Relaxed structures from a DFT study of these cases:
- the reaction Ru(tmm)(CO)3 → Ru(tmm)(CO)2* + CO (Ru(tmm)(CO)3 = tricarbonyl(trimethylenemethane)ruthenium) on amorphous Si3N4 with 4.3 NH2 and 4.3 NH per nm²
- the reaction Ru(tmm)(CO)3 → RuC7H6O3(NH2)* (in which the surface's Si-N bond parts, with what it took from the surface in brackets; Ru(tmm)(CO)3 = tricarbonyl(trimethylenemethane)ruthenium) on amorphous Si3N4 with 4.3 NH2 and 4.3 NH per nm²
- the reaction N-H* + Ru(tmm)(CO)3 → N-Ru(CO)3(tmm·H)* (Ru(tmm)(CO)3 = tricarbonyl(trimethylenemethane)ruthenium) on amorphous Si3N4 with 4.3 NH2 and 4.3 NH per nm²
- tricarbonyl(trimethylenemethane)ruthenium adsorbed on amorphous Si3N4 with 4.3 NH2 and 4.3 NH per nm²

They can include metastable forms and reference structures, such as a clean host or a free molecule. Learned potentials proposed many of the starting structures, and made any amorphous part.

A slab (C7H34N46O3RuSi31), relaxed in r2SCAN+rVV10 with the first 39 atoms held:
122
Lattice="10.7284 0 0 0.5929 10.8538 0 0 0 30" pbc="T T F"
H 2.188 4.547 6
H 5.754 2.33 6.18
H 10.494 4.26 6.169
H 3.997 7.335 6.398
H 6.981 8.052 6.418
H 3.483 2.948 6.589
H 6.258 10.457 6.727
H 5.228 4.858 6.786
Si 1.007 4.578 6.898
H 1.956 8.568 7.009
H 10.335 1.802 7.178
N 3.734 6.919 7.282
Si 5.192 1.868 7.478
N 3.711 2.662 7.536
N 8.811 6.255 7.483
H 2.967 10.382 7.474
N 5.474 0.144 7.553
H 8.732 0.884 7.606
H 11.187 8.916 7.608
N 0.959 6.191 7.706
Si 7.428 7.49 7.714
N 8.138 0.096 7.828
Si 4.791 5.75 7.882
Si 2.231 7.385 7.867
N 10.335 8.554 8.019
N 1.193 3.546 8.276
Si 10.277 6.88 8.401
N 3.258 10.443 8.433
Si 10.619 2.415 8.501
N 6.178 6.616 8.522
Si 6.696 0.455 8.708
N 6.376 2.136 8.84
Si 2.89 3.427 8.774
Si 9.291 9.658 8.783
Si 8.696 4.95 8.914
N 7.897 8.588 8.904
N 9.094 3.269 8.985
N 3.942 4.813 9.137
N 2.371 7.853 9.543
Si 2.252 0.796 9.609
N 0.534 1.14 9.561
Si 3.472 9.263 9.639
Si 7.495 3.032 9.843
N 9.783 5.983 9.787
N 7.28 4.752 9.907
N 3.076 2.259 9.99
N 4.977 8.644 9.984
Si 6.627 8.931 10.014
Si 6.411 6.208 10.223
N 7.106 10.533 10.342
N 9.655 10.511 10.303
Si 3.926 5.073 10.825
N 3.389 10.566 10.812
Si 10.53 0.259 10.899
Si 2.004 7.064 11.114
N 4.997 6.272 11.227
N 6.929 7.649 11.17
N 2.31 5.329 11.293
Si 10.031 5.762 11.444
N 7.783 2.461 11.462
Si 8.44 10.279 11.487
Si 3.641 2.437 11.616
N 4.644 3.768 11.6
Si 4.794 7.951 11.62
N 0.961 9.671 11.618
N 10.496 4.115 11.767
N 0.414 7.032 11.757
N 3.085 8.01 12.14
N 4.717 1.247 12.229
N 10.467 1.351 12.268
Si 9.435 2.768 12.262
N 8.98 8.813 12.321
Si 4.316 10.707 12.279
Si 1.416 4.228 12.354
Si 10.648 8.545 12.413
Si 6.434 1.726 12.511
H 5.101 3.981 12.482
N 2.201 2.687 12.561
N 8.762 6.061 12.557
Si 7.878 7.511 12.624
N 5.212 9.297 12.684
N 7.257 0.258 12.848
Si 2.137 9.345 12.847
H 6.175 9.588 12.834
H 8.401 5.278 13.088
Si 1.253 1.389 13.266
N 2.904 10.82 13.338
H 7.679 0.077 13.745
N 6.26 2.805 13.824
N 9.084 3.197 13.92
N 0.863 8.765 13.875
N 1.263 4.798 13.986
N 6.945 7.476 14.034
H 6.106 8.039 13.987
H 5.461 5.453 14.059
H 0.859 5.72 14.087
H 7.114 3.24 14.161
H 9.827 3.8 14.267
H 4.181 6.629 14.416
H 9.045 2.396 14.543
H 2.109 4.759 14.538
H 5.602 2.567 14.55
H 0.982 8.063 14.59
C 4.775 5.811 14.823
N 0.824 1.674 14.905
H 4.102 4.985 15.081
H 0.741 2.639 15.196
H 1.395 1.158 15.558
O 10.322 6.531 15.799
C 9.23 6.874 15.795
H 6.825 4.511 15.897
C 7.743 9.307 15.93
O 7.936 10.432 15.885
C 5.493 6.174 16.083
Ru 7.44 7.437 16.093
H 4.53 8.082 16.239
C 6.553 5.355 16.518
C 5.237 7.412 16.717
H 6.776 5.244 17.572
H 5.298 7.505 17.794
C 7.795 7.506 17.952
O 8.021 7.593 19.072

A slab (H28N46Si31), relaxed in r2SCAN+rVV10 with the first 39 atoms held:
105
Lattice="10.7284 0 0 0.5929 10.8538 0 0 0 30" pbc="T T F"
H 2.188 4.547 6
H 5.754 2.33 6.18
H 10.494 4.26 6.169
H 3.997 7.335 6.398
H 6.981 8.052 6.418
H 3.483 2.948 6.589
H 6.258 10.457 6.727
H 5.228 4.858 6.786
Si 1.007 4.578 6.898
H 1.956 8.568 7.009
H 10.335 1.802 7.178
N 3.734 6.919 7.282
Si 5.192 1.868 7.478
N 3.711 2.662 7.536
N 8.811 6.255 7.483
H 2.967 10.382 7.474
N 5.474 0.144 7.553
H 8.732 0.884 7.606
H 11.187 8.916 7.608
N 0.959 6.191 7.706
Si 7.428 7.49 7.714
N 8.138 0.096 7.828
Si 4.791 5.75 7.882
Si 2.231 7.385 7.867
N 10.335 8.554 8.019
N 1.193 3.546 8.276
Si 10.277 6.88 8.401
N 3.258 10.443 8.433
Si 10.619 2.415 8.501
N 6.178 6.616 8.522
Si 6.696 0.455 8.708
N 6.376 2.136 8.84
Si 2.89 3.427 8.774
Si 9.291 9.658 8.783
Si 8.696 4.95 8.914
N 7.897 8.588 8.904
N 9.094 3.269 8.985
N 3.942 4.813 9.137
N 2.371 7.853 9.543
Si 2.261 0.795 9.616
N 0.538 1.137 9.561
Si 3.485 9.261 9.629
Si 7.496 3.029 9.838
N 9.803 5.96 9.787
N 7.274 4.74 9.892
N 3.076 2.261 9.997
N 4.979 8.626 9.999
Si 6.638 8.916 10.039
Si 6.423 6.199 10.215
N 7.101 10.53 10.344
N 9.643 10.519 10.316
Si 3.916 5.099 10.823
N 3.425 10.559 10.807
Si 10.524 0.267 10.897
Si 1.962 7.07 11.101
N 7.038 7.588 11.097
N 5.012 6.284 11.248
N 2.29 5.347 11.266
Si 10.04 5.742 11.449
N 7.788 2.459 11.458
Si 8.422 10.339 11.511
Si 3.652 2.449 11.622
N 4.63 3.793 11.596
Si 4.698 7.945 11.614
N 0.963 9.682 11.612
N 10.53 4.112 11.829
N 11.108 7.056 11.759
N 3.032 7.994 12.141
N 4.74 1.269 12.239
N 10.479 1.355 12.269
Si 9.435 2.774 12.274
Si 4.378 10.706 12.261
Si 1.468 4.263 12.396
Si 10.635 8.577 12.423
N 8.956 8.863 12.376
Si 6.448 1.776 12.54
H 5.08 4.024 12.476
N 8.73 6.023 12.514
Si 7.918 7.507 12.541
N 2.222 2.695 12.582
N 5.263 9.277 12.585
Si 2.144 9.368 12.838
N 7.383 0.391 12.899
Si 1.269 1.397 13.225
H 8.582 5.321 13.23
N 2.944 10.831 13.315
H 5.76 9.119 13.455
H 7.84 10.669 13.718
N 6.194 2.863 13.835
N 9.006 3.199 13.908
N 0.858 8.814 13.877
N 1.605 4.979 13.955
N 7.028 7.628 14.032
H 1.272 5.925 14.069
H 6.917 3.469 14.187
H 6.371 6.881 14.228
H 8.572 2.436 14.417
H 5.372 2.791 14.41
H 9.852 3.437 14.417
H 0.965 8.146 14.626
H 1.36 4.401 14.747
N 0.783 1.822 14.834
H 7.617 7.754 14.845
H 10.731 1.269 15.169
H 1.54 1.71 15.499

A slab (C6H34N46O2RuSi31), relaxed in r2SCAN+rVV10 with the first 39 atoms held:
120
Lattice="10.7284 0 0 0.5929 10.8538 0 0 0 30" pbc="T T F"
H 2.188 4.547 6
H 5.754 2.33 6.18
H 10.494 4.26 6.169
H 3.997 7.335 6.398
H 6.981 8.052 6.418
H 3.483 2.948 6.589
H 6.258 10.457 6.727
H 5.228 4.858 6.786
Si 1.007 4.578 6.898
H 1.956 8.568 7.009
H 10.335 1.802 7.178
N 3.734 6.919 7.282
Si 5.192 1.868 7.478
N 3.711 2.662 7.536
N 8.811 6.255 7.483
H 2.967 10.382 7.474
N 5.474 0.144 7.553
H 8.732 0.884 7.606
H 11.187 8.916 7.608
N 0.959 6.191 7.706
Si 7.428 7.49 7.714
N 8.138 0.096 7.828
Si 4.791 5.75 7.882
Si 2.231 7.385 7.867
N 10.335 8.554 8.019
N 1.193 3.546 8.276
Si 10.277 6.88 8.401
N 3.258 10.443 8.433
Si 10.619 2.415 8.501
N 6.178 6.616 8.522
Si 6.696 0.455 8.708
N 6.376 2.136 8.84
Si 2.89 3.427 8.774
Si 9.291 9.658 8.783
Si 8.696 4.95 8.914
N 7.897 8.588 8.904
N 9.094 3.269 8.985
N 3.942 4.813 9.137
N 2.371 7.853 9.543
N 0.546 1.138 9.549
Si 2.267 0.797 9.617
Si 3.489 9.263 9.628
Si 7.495 3.03 9.838
N 9.802 5.959 9.788
N 7.276 4.743 9.894
N 3.068 2.271 10.011
N 4.982 8.626 9.991
Si 6.639 8.921 10.04
Si 6.425 6.204 10.218
N 7.102 10.534 10.338
N 9.646 10.538 10.301
Si 3.928 5.09 10.825
N 3.436 10.56 10.804
Si 10.531 0.271 10.881
Si 1.97 7.077 11.098
N 7.021 7.598 11.114
N 5.008 6.287 11.235
N 2.312 5.35 11.31
N 7.786 2.461 11.458
Si 10.029 5.753 11.452
Si 8.429 10.348 11.496
Si 3.651 2.453 11.639
N 4.639 3.791 11.608
Si 4.714 7.95 11.611
N 0.976 9.68 11.578
N 0.386 7.057 11.749
N 10.522 4.121 11.851
N 3.037 7.997 12.14
N 4.738 1.269 12.24
N 10.487 1.359 12.246
Si 9.424 2.761 12.277
N 8.973 8.871 12.325
Si 4.378 10.707 12.268
Si 1.454 4.256 12.384
Si 10.64 8.589 12.394
Si 6.447 1.77 12.542
H 5.072 4.015 12.5
N 8.724 6.04 12.522
N 2.218 2.716 12.615
Si 7.925 7.535 12.554
N 5.254 9.278 12.594
Si 2.142 9.379 12.826
N 7.381 0.382 12.889
Si 1.259 1.392 13.237
H 8.578 5.342 13.244
N 2.937 10.84 13.302
H 5.817 9.139 13.428
H 7.842 10.659 13.709
N 6.201 2.858 13.829
H 1.364 6.096 13.777
H 4.358 6.335 13.807
N 0.843 8.836 13.849
N 9.01 3.164 13.918
N 1.404 5.097 13.977
N 7.119 7.767 14.061
H 6.933 3.452 14.183
H 8.473 2.431 14.371
H 0.513 4.893 14.422
H 6.432 7.099 14.391
H 5.461 2.671 14.488
H 9.871 3.213 14.461
H 5.457 5.119 14.651
C 4.623 5.806 14.715
H 0.908 8.227 14.651
N 0.678 1.748 14.82
H 7.735 8.012 14.826
H 10.618 1.163 15.071
H 2.934 7.801 15.077
H 1.374 1.658 15.548
O 3.723 2.104 15.718
C 3.308 3.186 15.658
Ru 2.823 4.976 15.733
C 4.296 6.405 15.974
C 3.127 7.219 15.971
H 2.772 7.636 16.906
C 1.459 4.72 17.004
H 5.259 4.829 17.122
C 4.432 5.53 17.104
O 0.676 4.572 17.837
H 4.101 5.881 18.074

A slab (C7H34N46O3RuSi31), relaxed in r2SCAN+rVV10 with the first 39 atoms held:
122
Lattice="10.7284 0 0 0.5929 10.8538 0 0 0 30" pbc="T T F"
H 2.188 4.547 6
H 5.754 2.33 6.18
H 10.494 4.26 6.169
H 3.997 7.335 6.398
H 6.981 8.052 6.418
H 3.483 2.948 6.589
H 6.258 10.457 6.727
H 5.228 4.858 6.786
Si 1.007 4.578 6.898
H 1.956 8.568 7.009
H 10.335 1.802 7.178
N 3.734 6.919 7.282
Si 5.192 1.868 7.478
N 3.711 2.662 7.536
N 8.811 6.255 7.483
H 2.967 10.382 7.474
N 5.474 0.144 7.553
H 8.732 0.884 7.606
H 11.187 8.916 7.608
N 0.959 6.191 7.706
Si 7.428 7.49 7.714
N 8.138 0.096 7.828
Si 4.791 5.75 7.882
Si 2.231 7.385 7.867
N 10.335 8.554 8.019
N 1.193 3.546 8.276
Si 10.277 6.88 8.401
N 3.258 10.443 8.433
Si 10.619 2.415 8.501
N 6.178 6.616 8.522
Si 6.696 0.455 8.708
N 6.376 2.136 8.84
Si 2.89 3.427 8.774
Si 9.291 9.658 8.783
Si 8.696 4.95 8.914
N 7.897 8.588 8.904
N 9.094 3.269 8.985
N 3.942 4.813 9.137
N 2.371 7.853 9.543
Si 2.249 0.797 9.612
N 0.528 1.134 9.563
Si 3.47 9.266 9.639
Si 7.497 3.029 9.846
N 9.787 5.978 9.786
N 7.276 4.746 9.899
N 3.074 2.259 9.99
N 4.974 8.639 9.993
Si 6.627 8.923 10.009
Si 6.413 6.201 10.214
N 7.101 10.526 10.345
N 9.652 10.496 10.316
Si 3.924 5.085 10.83
N 3.386 10.565 10.813
Si 10.527 0.259 10.913
Si 1.986 7.07 11.117
N 6.994 7.62 11.116
N 5.007 6.284 11.238
N 2.308 5.342 11.3
Si 10.043 5.744 11.439
N 7.785 2.459 11.466
Si 8.431 10.293 11.497
Si 3.642 2.442 11.617
N 4.641 3.777 11.601
Si 4.739 7.956 11.621
N 0.949 9.67 11.642
N 10.514 4.111 11.776
N 0.394 7.04 11.76
N 3.063 8.02 12.143
N 4.717 1.247 12.225
N 10.471 1.354 12.276
Si 9.44 2.771 12.273
Si 4.313 10.709 12.284
Si 1.43 4.234 12.381
Si 10.642 8.546 12.449
N 8.96 8.827 12.382
Si 6.429 1.742 12.524
H 5.085 3.997 12.49
N 8.741 6.016 12.528
Si 7.922 7.483 12.539
N 2.207 2.687 12.564
N 5.224 9.288 12.678
H 6.188 9.612 12.739
N 7.245 0.267 12.858
Si 2.126 9.35 12.872
H 8.516 5.271 13.179
Si 1.261 1.396 13.283
N 2.908 10.818 13.343
H 7.655 0.082 13.761
N 6.244 2.821 13.829
N 9.082 3.235 13.913
N 0.861 8.761 13.897
N 1.282 4.785 14.009
H 6.365 6.554 13.993
N 6.923 7.418 14.001
H 6.194 8.135 13.984
H 7.06 3.318 14.164
H 0.835 5.68 14.158
H 9.866 3.764 14.291
H 3.717 6.532 14.535
H 8.915 2.465 14.553
H 5.578 2.603 14.555
H 2.12 4.751 14.578
H 4.599 4.895 14.567
H 0.965 8.097 14.649
N 0.837 1.672 14.914
C 4.475 5.893 14.978
H 0.758 2.627 15.233
H 1.354 1.115 15.578
H 6.804 4.775 15.923
O 10.359 6.486 15.936
C 9.288 6.901 15.92
H 4.759 8.458 15.912
O 8.157 10.569 15.943
C 5.256 6.326 15.992
C 7.914 9.447 15.95
Ru 7.504 7.575 16.148
C 6.474 5.65 16.485
C 5.327 7.719 16.482
H 5.138 7.829 17.55
H 6.47 5.438 17.554
C 7.7 7.639 17.996
O 7.792 7.66 19.137

A slab (H28N46Si31), relaxed in r2SCAN+rVV10 with the first 39 atoms held:
105
Lattice="10.7284 0 0 0.5929 10.8538 0 0 0 30" pbc="T T F"
H 2.188 4.547 6
H 5.754 2.33 6.18
H 10.494 4.26 6.169
H 3.997 7.335 6.398
H 6.981 8.052 6.418
H 3.483 2.948 6.589
H 6.258 10.457 6.727
H 5.228 4.858 6.786
Si 1.007 4.578 6.898
H 1.956 8.568 7.009
H 10.335 1.802 7.178
N 3.734 6.919 7.282
Si 5.192 1.868 7.478
N 3.711 2.662 7.536
N 8.811 6.255 7.483
H 2.967 10.382 7.474
N 5.474 0.144 7.553
H 8.732 0.884 7.606
H 11.187 8.916 7.608
N 0.959 6.191 7.706
Si 7.428 7.49 7.714
N 8.138 0.096 7.828
Si 4.791 5.75 7.882
Si 2.231 7.385 7.867
N 10.335 8.554 8.019
N 1.193 3.546 8.276
Si 10.277 6.88 8.401
N 3.258 10.443 8.433
Si 10.619 2.415 8.501
N 6.178 6.616 8.522
Si 6.696 0.455 8.708
N 6.376 2.136 8.84
Si 2.89 3.427 8.774
Si 9.291 9.658 8.783
Si 8.696 4.95 8.914
N 7.897 8.588 8.904
N 9.094 3.269 8.985
N 3.942 4.813 9.137
N 2.371 7.853 9.543
Si 2.26 0.795 9.617
N 0.538 1.136 9.561
Si 3.486 9.261 9.628
Si 7.497 3.029 9.837
N 9.801 5.961 9.785
N 7.272 4.739 9.889
N 3.072 2.263 10.001
N 4.979 8.625 9.999
Si 6.639 8.916 10.039
Si 6.425 6.198 10.215
N 7.101 10.53 10.345
N 9.644 10.518 10.317
Si 3.917 5.097 10.823
N 3.427 10.558 10.807
Si 10.523 0.268 10.898
Si 1.96 7.069 11.098
N 7.038 7.588 11.096
N 5.013 6.282 11.248
N 2.292 5.348 11.271
Si 10.039 5.743 11.447
N 7.79 2.459 11.457
Si 8.423 10.338 11.511
Si 3.647 2.448 11.628
N 4.624 3.793 11.602
Si 4.701 7.942 11.614
N 0.965 9.684 11.615
N 11.106 7.059 11.749
N 10.532 4.111 11.815
N 3.033 7.987 12.148
N 4.74 1.27 12.244
N 10.477 1.356 12.269
Si 9.439 2.778 12.274
Si 4.379 10.704 12.261
Si 1.457 4.263 12.397
Si 10.636 8.575 12.421
N 8.956 8.864 12.377
Si 6.451 1.777 12.538
H 5.094 4.014 12.474
N 8.72 6.016 12.5
Si 7.921 7.505 12.538
N 2.217 2.694 12.594
N 5.265 9.275 12.584
Si 2.143 9.364 12.842
N 7.385 0.392 12.9
Si 1.264 1.389 13.232
H 8.614 5.34 13.248
N 2.948 10.826 13.316
H 5.756 9.112 13.457
H 7.84 10.668 13.717
N 6.202 2.886 13.819
N 9.029 3.22 13.908
N 0.858 8.803 13.876
N 1.468 4.997 13.958
H 1.778 5.954 14.03
N 7.037 7.624 14.033
H 6.962 3.443 14.18
H 6.421 6.849 14.251
H 9.862 3.552 14.388
H 8.654 2.454 14.457
H 5.431 2.753 14.452
H 0.951 8.108 14.603
H 1.782 4.438 14.736
N 0.775 1.775 14.845
H 7.628 7.794 14.837
H 10.674 1.274 15.139
H 1.503 1.581 15.522
